Relaxed structures: amorphous La57Ti34Y9 oxide

A learned potential made each cell by melting and quenching, and DFT then relaxed it at 0 K.

A cell of the glass, with its volume free (La21O62Ti13Y3), relaxed in r2SCAN+rVV10:
99
Lattice="11.2654 0 0 0 11.2654 0 0 0 11.2654" pbc="T T T"
O 0.372 2.89 0.015
Ti 4.728 4.346 0.049
O 8.629 6.695 0.01
La 10.923 0.341 0.126
La 10.537 5.088 0.269
O 1.983 0.524 0.606
O 3.728 8.544 0.649
Ti 5.508 9.193 0.663
O 6.57 2.055 0.809
O 7.367 10.189 0.805
O 3.817 2.892 0.904
O 8.356 4.253 1.035
Ti 7.228 5.663 1.026
O 4.852 10.912 1.047
Ti 7.72 0.705 1.204
La 9.045 8.527 1.261
O 6.354 7.561 1.409
O 5.562 4.738 1.72
O 11.213 9.669 1.882
O 9.41 1.012 2.021
La 1.665 2.754 2.04
La 3.832 6.747 2.18
La 2.816 10.455 2.259
O 10.889 4.046 2.37
O 10.826 6.713 2.479
Y 5.313 2.449 2.707
O 2.154 5.224 2.729
Ti 0.402 8.24 2.943
O 5.287 9.102 3.001
O 6.914 0.68 3.052
O 7.516 6.152 3.071
La 8.839 3.214 3.18
O 2.174 8.296 3.168
Ti 6.761 7.845 3.381
O 8.11 9.008 3.515
O 1.281 0.701 3.596
O 4.322 0.448 3.807
O 3.537 3.135 3.783
Ti 5.819 10.706 3.835
Ti 0.126 5.084 3.892
La 10.364 11.25 4.014
O 6.709 3.187 4.271
O 1.054 3.565 4.395
Ti 2.841 4.756 4.415
O 4.232 5.973 4.54
O 10.908 8.875 4.452
O 9.787 4.87 4.714
O 9.245 1.789 4.999
O 1.381 5.983 5.202
O 6.308 7.596 5.153
La 6.674 5.234 5.366
La 2.438 1.735 5.506
O 6.451 10.62 5.534
O 3.767 8.934 5.615
La 8.81 8.427 6.035
La 7.16 1.602 6.141
La 1.345 8.692 6.144
O 2.91 4.033 6.251
Ti 4.548 7.475 6.291
O 10.238 10.673 6.383
O 4.674 1.726 6.529
O 0.222 2.25 6.944
O 10.708 7.716 6.947
O 2.19 10.905 6.856
O 8.188 6.215 6.961
La 9.625 4.262 7.086
Ti 2.011 5.436 7.162
O 5.228 5.757 7.163
O 2.772 7.14 7.328
La 4.73 10.624 7.283
Ti 10.416 0.881 7.436
O 6.949 3.579 7.385
Y 4.629 3.615 7.739
O 5.306 8.33 7.674
O 0.388 5.08 7.798
O 8.865 1.611 7.946
O 8.254 8.757 8.293
Ti 1.871 10.929 8.639
O 2.816 4.732 8.685
O 1.118 9.177 8.726
O 2.683 1.489 8.795
La 6.788 6.856 8.782
O 6.178 0.451 8.893
O 0.113 0.533 9.04
La 1.08 3.098 9.14
La 10.457 7.884 9.167
O 9.535 4.222 9.435
O 3.404 10.247 9.355
Y 7.696 10.349 9.701
La 7.621 2.901 9.841
O 5.107 3.198 9.826
La 2.774 7.632 9.845
O 6.048 8.86 10.252
La 4.258 1.039 10.549
O 6.398 5.273 10.638
O 0.744 6.825 10.556
O 9.73 9.626 10.634
O 8.575 0.925 10.785
O 3.639 5.748 11.244

A cell of the glass, with its volume free (La22O63Ti12Y4), relaxed in r2SCAN+rVV10:
101
Lattice="11.3345 0 0 0 11.3345 0 0 0 11.3345" pbc="T T T"
La 8.487 10.542 0.091
O 4.473 6.866 0.379
La 10.436 3.88 0.467
O 3.514 10.206 0.488
O 1.797 3.548 0.649
La 6.822 6.862 0.594
O 6.351 9.263 0.634
O 5.564 0.523 0.702
La 6.755 2.559 0.699
La 11.311 7.478 0.675
Ti 0.557 11.05 0.669
O 10.455 0.67 0.936
Y 3.752 4.877 1.012
O 6.169 4.71 1.196
O 9.086 8.521 1.475
La 3.196 8.206 1.726
O 9.714 5.867 1.758
O 1.789 6.182 1.821
O 8.699 2.965 1.888
O 0.989 9.615 1.944
O 7.995 0.087 2.045
O 1.617 0.898 1.966
O 3.838 2.765 2.008
Ti 1.735 2.69 2.248
La 3.972 0.335 2.319
O 0.031 3.237 2.703
O 7.313 7.039 2.911
Ti 9.176 7.391 2.956
La 9.635 1.251 3.157
O 4.355 5.35 3.216
O 11.146 7.644 3.187
O 4.528 9.339 3.218
La 7.698 4.608 3.349
La 6.912 9.74 3.36
O 6.041 2.883 3.498
Ti 4.356 3.638 3.722
Ti 0.64 9.177 3.732
La 0.536 5.394 3.881
O 2.389 3.325 3.969
O 5.296 0.223 4.263
O 9.511 5.883 4.384
O 8.839 8.636 4.411
O 2.221 8.723 4.448
O 0.003 10.642 4.593
O 8.162 0.023 4.813
O 8.792 2.872 4.911
La 4.662 6.57 5.25
O 2.471 0.54 5.272
O 6.617 5.457 5.411
Y 4.109 10.131 5.383
La 6.597 1.61 5.463
O 4.416 3.798 5.572
O 2.043 6.316 5.617
O 5.772 8.572 5.692
O 11.171 8.215 5.938
Y 9.573 10.173 5.918
O 0.286 3.75 5.959
La 8.313 6.825 6.048
Y 2.563 2.714 6.189
Ti 10.095 2.772 6.183
O 10.672 1.068 6.274
Ti 1.518 7.903 6.335
Ti 1.185 11.25 6.41
O 2.336 9.689 6.874
O 5.389 10.922 7.146
O 8.605 8.933 7.453
O 4.491 2.054 7.551
O 1.632 1.118 7.71
O 7.372 1.572 7.693
O 4.856 6.658 7.711
O 11.213 10.353 7.746
O 9.742 6.18 7.775
O 9.703 3.088 7.934
O 2.561 4.064 7.935
La 5.227 4.29 7.941
La 6.263 8.862 8.044
O 1.327 7.358 8.121
O 7.539 4.621 8.216
La 0.419 4.879 8.154
Ti 5.539 0.843 8.51
La 10.479 8.33 8.701
La 10.787 1.092 9.025
Ti 7.925 2.762 8.998
Ti 8.73 5.622 9.326
La 2.415 10.04 9.395
La 3.386 6.783 9.541
O 6.164 2.577 9.642
O 4.501 8.959 9.593
O 6.605 10.766 9.632
O 4.131 0.406 9.656
O 0.407 3.106 9.7
O 7.907 7.168 9.748
La 2.7 2.517 9.837
O 8.745 1.577 10.188
O 3.98 4.535 10.181
O 10.549 5.939 10.2
O 1.324 0.482 10.52
O 8.434 4.208 10.523
O 1.882 8.123 10.765
O 10.829 9.816 10.774
Ti 5.221 10.36 10.964

A cell of the glass, with its volume free (La21O62Ti13Y3), relaxed in r2SCAN+rVV10:
99
Lattice="11.2632 0 0 0 11.2632 0 0 0 11.2632" pbc="T T T"
Ti 7.158 3.67 0.335
Y 7.41 0.125 0.414
O 8.73 4.608 0.441
O 2.524 4.2 0.528
O 0.133 2.966 0.587
O 5.43 4.269 0.57
La 0.023 5.551 0.628
O 1.71 7.108 0.811
O 4.585 7.707 0.832
O 6.762 9.209 0.921
O 2.874 10.036 0.94
O 7.232 2.409 1.608
O 11.097 10.524 1.608
O 5.545 0.251 1.698
Ti 1.641 3.161 1.73
O 2.266 1.424 1.79
La 4.682 2.345 1.874
La 3.693 5.822 1.939
La 8.848 8.572 2.066
La 10.246 1.564 2.315
Y 4.694 9.599 2.302
O 8.414 11.161 2.444
O 10.386 6.718 2.495
La 1.126 8.594 2.514
O 0.134 3.921 2.849
O 7.534 6.684 2.752
O 2.85 3.807 3.077
La 9.011 4.892 3.062
O 5.415 5.085 3.495
O 2.248 6.773 3.585
O 2.755 9.732 3.778
O 8.971 2.598 3.931
O 5.033 7.904 3.923
O 10.236 9.172 3.93
La 7.129 0.956 4.068
Ti 6.277 6.623 4.086
O 4.941 1.938 4.164
O 5.537 10.461 4.239
O 0.312 0.788 4.272
La 2.833 0.688 4.527
La 1.339 4.844 4.688
Ti 10.64 10.629 4.946
O 7.458 8.166 5.053
O 9.039 5.325 5.42
Ti 6.054 9.243 5.448
La 4.766 3.882 5.53
O 2.599 2.848 5.638
O 9.177 0.09 5.744
La 2.619 8.016 5.652
O 6.205 5.837 5.818
O 0.519 6.69 5.984
O 0.434 9.656 6.049
La 9.688 2.525 6.182
O 7.157 3.135 6.161
La 9.764 7.719 6.214
O 3.27 5.752 6.38
O 0.408 3.773 6.665
Ti 7.74 5.083 6.677
O 4.74 8.793 6.655
O 6.77 10.548 6.66
O 2.63 0.528 6.923
Ti 1.661 2.364 7.168
O 0.11 1.38 7.647
O 7.893 6.626 7.645
Ti 8.114 10.95 7.905
O 8.446 1.489 8.024
O 5.316 1.898 7.958
O 8.673 4.07 8.04
La 5.197 6.729 7.998
O 2.115 8.2 8.047
Ti 6.879 2.754 8.094
O 5.942 4.455 8.098
La 1.294 5.774 8.082
La 1.022 10.462 8.142
O 9.484 9.742 8.244
La 4.802 10.86 8.277
O 10.373 7.226 8.495
O 2.137 3.229 8.652
O 7.017 10.904 9.341
O 3.464 5.962 9.417
Y 8.797 5.75 9.535
O 5.124 8.678 9.578
O 2.935 10.575 9.624
La 10.634 2.577 9.715
O 10.932 4.86 9.703
La 4.142 3.707 9.783
Ti 9.987 8.514 9.769
O 7.007 2.763 10.049
O 0.304 9.261 10.244
O 6.777 6.558 10.265
La 2.793 8.242 10.34
O 0.831 0.609 10.447
O 3.9 1.515 10.874
O 9.617 7.247 11.039
Ti 6.025 7.997 11.007
O 9.115 9.773 11.004
Ti 2.593 0.307 11.2
O 9.528 1.038 11.242
Ti 10.675 10.812 11.209

A cell of the glass, with its volume free (La21O62Ti13Y3), relaxed in r2SCAN+rVV10:
99
Lattice="11.3989 0 0 0 11.3989 0 0 0 11.3989" pbc="T T T"
O 0.015 2.624 0.211
O 7.042 8.188 0.321
O 10.721 5.289 0.595
O 3.895 6.014 0.617
La 8.854 10.015 0.62
O 6.965 2.441 0.717
O 9.551 7.633 0.835
La 1.496 4.407 0.946
O 7.279 5.561 0.913
Y 1.735 9.408 0.933
O 2.101 0.258 0.954
La 5.203 3.898 0.984
O 0.908 7.329 0.991
La 8.928 3.789 1.092
Ti 6.125 0.641 1.395
Ti 7.89 7.103 1.693
O 11.138 10.054 1.741
O 5.593 10.345 1.825
Y 0.263 1.033 1.945
O 4.851 1.781 2.146
Ti 10.97 6.638 2.136
O 7.673 0.455 2.527
O 1.366 2.767 2.694
O 9.76 2.538 2.772
O 9.179 6.064 2.847
La 4.35 7.216 2.77
O 2.839 8.971 2.755
O 0.63 5.417 2.942
O 8.672 9.103 2.913
O 6.658 7.364 3.09
O 4.372 4.8 3.24
Ti 10.329 9.525 3.436
O 10.274 0.09 3.542
O 11.235 7.894 3.601
O 1.806 11.392 3.769
Ti 8.882 1.218 3.877
La 3.219 1.901 3.889
O 7.136 4.198 3.92
La 6.57 10.005 3.92
Ti 3.083 9.963 4.319
La 11.31 3.837 4.561
Ti 5.528 4.324 4.604
O 4.464 11.228 4.632
O 4.468 8.577 4.71
La 8.032 6.355 4.904
O 7.69 0.597 5.206
O 10.035 1.916 5.291
O 10.36 9.649 5.305
O 4.794 2.895 5.486
O 1.399 2.525 5.577
La 0.424 0.242 5.665
O 1.931 9.486 5.659
Y 0.342 7.934 5.793
O 7.163 8.543 5.792
O 5.795 5.708 5.856
O 9.264 4.512 6.325
O 0.43 5.722 6.299
O 9.725 7.285 6.645
O 2.617 0.441 6.834
La 5.351 0.779 6.775
La 5.222 7.971 6.92
La 8.819 2.071 7.185
La 8.569 9.472 7.415
O 6.811 2.83 7.531
O 2.833 4.639 7.541
Ti 10.058 5.644 7.456
O 1.833 7.617 7.585
O 11.25 10.354 7.775
La 2.08 2.35 7.914
La 5.115 4.293 7.925
Ti 1.573 5.835 7.901
O 4.707 10.024 8.002
O 7.546 0.145 8.107
La 2.427 9.988 8.188
O 11.076 1.838 8.409
O 4.393 2.133 8.43
O 6.892 8.349 8.641
O 0.028 5.121 8.695
O 9.056 6.043 8.975
O 4.721 6.694 9.145
O 2.076 0.585 9.641
Ti 10.988 10.339 9.558
O 9.617 9.197 9.731
La 6.672 1.853 9.835
O 1.928 6.148 9.924
La 7.085 6.408 10.022
Ti 10.57 1.963 10.142
O 8.971 2.719 10.067
O 6.002 4.239 10.09
O 0.867 9.276 10.185
La 5.655 9.723 10.313
La 10.966 7.011 10.38
Ti 3.479 6.888 10.474
O 10.387 0.234 10.818
O 3.491 8.682 10.885
O 4.782 0.571 10.99
Ti 3.047 1.149 11.075
O 7.182 11.273 11.18
O 3.11 2.966 11.298

A cell of the glass, with its volume free (La22O65Ti13Y4), relaxed in r2SCAN+rVV10:
104
Lattice="11.4307 0 0 0 11.4307 0 0 0 11.4307" pbc="T T T"
O 1.758 10.823 0.043
La 5.302 3.65 0.086
O 3.168 4.687 0.232
O 9.965 5.619 0.18
O 10.626 8.109 0.318
La 8.706 9.687 0.836
Ti 10.653 3.963 0.891
O 7.533 4.525 0.932
O 10.775 10.94 1.14
Ti 8.049 2.363 1.282
La 2.574 1.113 1.376
Y 3.502 6.584 1.35
Y 0.902 9.278 1.431
O 6.412 10.209 1.408
O 8.372 0.661 1.629
Ti 10.025 6.882 1.668
O 8.248 7.206 1.661
Ti 4.732 9.486 1.664
Ti 6.743 5.882 1.851
O 0.676 2.851 1.971
O 5.058 5.037 2.132
O 9.591 2.949 2.246
O 6.462 2.445 2.312
O 5.464 7.682 2.292
O 3.041 8.657 2.381
O 4.122 11.036 2.519
O 10.655 5.322 2.588
O 10.913 8.048 2.827
O 2.119 5.719 2.851
La 10.457 0.706 3.12
Ti 1.638 3.97 3.108
O 1.481 10.841 3.081
O 3.079 2.836 3.319
La 6.63 0.269 3.355
O 8.89 10.18 3.471
O 7.205 5.39 3.615
Ti 2.82 9.93 3.964
La 5.352 3.761 4.103
Ti 5.643 7.904 4.131
O 8.553 1.527 4.228
La 9.177 4.024 4.252
La 0.463 6.734 4.405
O 4.964 9.514 4.46
O 7.387 7.98 4.738
O 0.913 4.06 4.764
O 1.942 8.573 4.892
Ti 8.666 9.303 4.993
O 4.95 6.646 5.178
O 5.757 1.31 5.274
O 0.376 0.542 5.46
La 2.605 1.881 5.574
O 2.946 10.919 5.563
O 9.79 5.761 5.843
O 10.182 8.615 5.825
O 7.153 3.765 5.934
O 3.898 4.01 6.049
O 7.721 10.474 6.003
O 10.175 2.656 6.054
La 7.175 6.059 6.287
La 8.007 1.47 6.387
O 0.716 6.624 6.764
La 0.805 9.752 6.753
La 5.032 10.816 6.816
Ti 11.069 1.295 6.936
La 3.254 6.282 6.964
O 3.996 1.454 7.334
La 0.019 4.319 7.297
Ti 10.192 7.109 7.313
O 10.226 11.202 7.469
O 1.166 2.17 7.563
La 5.367 3.337 7.749
O 8.374 7.385 7.721
O 5.432 5.941 7.95
O 3.311 8.12 8.325
O 6.316 9.708 8.436
O 10.932 8.382 8.465
La 8.611 9.686 8.485
O 6.957 1.406 8.562
O 9.769 2.143 8.574
O 10.203 5.746 8.643
O 1.318 10.936 8.742
O 1.776 5.056 8.883
Y 2.867 1.202 9.152
O 7.461 4.004 9.195
O 4.136 10.9 9.156
O 3.828 3.308 9.503
La 5.513 7.8 9.511
Ti 8.251 2.427 9.579
Y 2.635 9.514 9.944
La 0.362 6.685 10.184
Ti 2.194 3.944 10.325
La 8.171 6.028 10.28
O 8.851 11.098 10.324
La 11.054 0.538 10.395
O 7.773 8.333 10.362
La 5.993 11.362 10.51
O 1.522 2.184 10.612
O 7.105 2.032 11.089
O 9.609 2.811 11.196
O 4.315 1.346 11.336
O 0.634 4.516 11.289
O 5.844 6.231 11.321
O 4.468 9.222 11.326
O 2.021 7.786 11.386

A cell of the glass, with its volume free (La21O62Ti13Y3), relaxed in r2SCAN+rVV10:
99
Lattice="11.3083 0 0 0 11.3083 0 0 0 11.3083" pbc="T T T"
O 0.548 0.136 0.11
La 4.733 7.661 0.098
O 3.051 5.761 0.391
Ti 3.566 4.052 0.511
O 1.861 3.08 0.621
O 5.339 3.511 0.645
O 7.392 8.067 1.155
O 5.354 10.013 1.187
O 9.589 0.85 1.344
La 7.762 10.394 1.326
O 3.625 1.069 1.679
La 7.085 4.518 1.678
Ti 0.079 0.013 1.814
La 0.162 4.574 1.899
O 10.459 6.55 1.919
O 5.623 6.374 1.993
O 3.302 8.465 2.01
Ti 3.625 10.285 1.957
La 0.925 8.014 2.172
O 10.413 9.814 2.2
Ti 2.369 2.126 2.417
O 3.366 3.706 2.477
O 1.695 10.571 2.522
O 0.44 1.854 2.59
O 9.129 3.706 2.635
O 7.293 1.409 2.671
Ti 9.008 1.857 2.76
Ti 6.966 7.507 2.939
O 1.681 6.01 3.255
O 7.956 6.04 3.403
O 7.802 9.206 3.502
La 5.155 1.94 3.552
O 4.318 10.588 3.693
La 4.056 6.034 3.786
O 5.818 4.064 4.067
O 2.598 1.882 4.235
O 10.967 4.325 4.233
O 5.699 7.801 4.224
O 9.624 1.132 4.3
Ti 9.23 4.913 4.354
O 0.489 8.432 4.463
La 9.855 9.599 4.782
Y 0.425 2.206 4.881
La 2.347 9.758 4.917
Y 6.208 9.909 4.902
O 6.011 0.844 5.429
O 9.708 6.413 5.371
O 2.933 7.639 5.412
O 8.443 3.811 5.524
La 0.897 6.256 5.515
O 0.504 11.189 5.519
O 8.1 10.426 6.119
Y 6.367 4.481 6.206
O 4.454 5.448 6.221
O 1.092 3.873 6.312
La 8.268 1.43 6.401
O 10.808 1.899 6.873
O 5.327 9.595 6.865
O 7.368 6.377 7.073
O 9.805 8.44 7.055
La 4.501 0.468 7.215
Ti 9.257 6.76 7.185
Ti 0.989 0.321 7.266
O 5.36 2.832 7.391
O 2.242 10.204 7.403
O 2.342 1.543 7.49
La 3.148 3.926 7.495
La 4.057 7.554 7.49
Ti 11.144 3.602 7.744
O 2.133 6.088 7.725
O 10.486 5.433 7.816
La 7.692 9.585 8.356
O 7.788 0.662 8.504
O 7.497 4.252 8.685
O 0.218 0.126 8.88
O 9.798 2.932 8.973
O 1.112 3.563 8.993
O 8.535 7.305 9.044
Ti 7.133 6.03 9.053
O 5.438 6.45 9.301
O 4.381 0.828 9.509
O 2.996 7.845 9.672
La 6.053 2.578 9.828
O 5.679 9.446 9.791
La 1.4 5.954 9.862
La 1.517 9.553 9.883
O 3.643 3.538 9.967
Ti 9.041 4.176 10.119
La 9.516 0.841 10.178
La 2.156 1.621 10.157
O 8.878 9.907 10.501
Ti 5.102 10.84 10.736
O 7.771 5.602 10.842
O 10.495 5.008 10.879
O 0.408 7.87 10.913
O 6.577 0.569 11.066
O 8.309 2.958 11.175
O 3.22 10.436 11.228
La 9.39 7.459 11.307
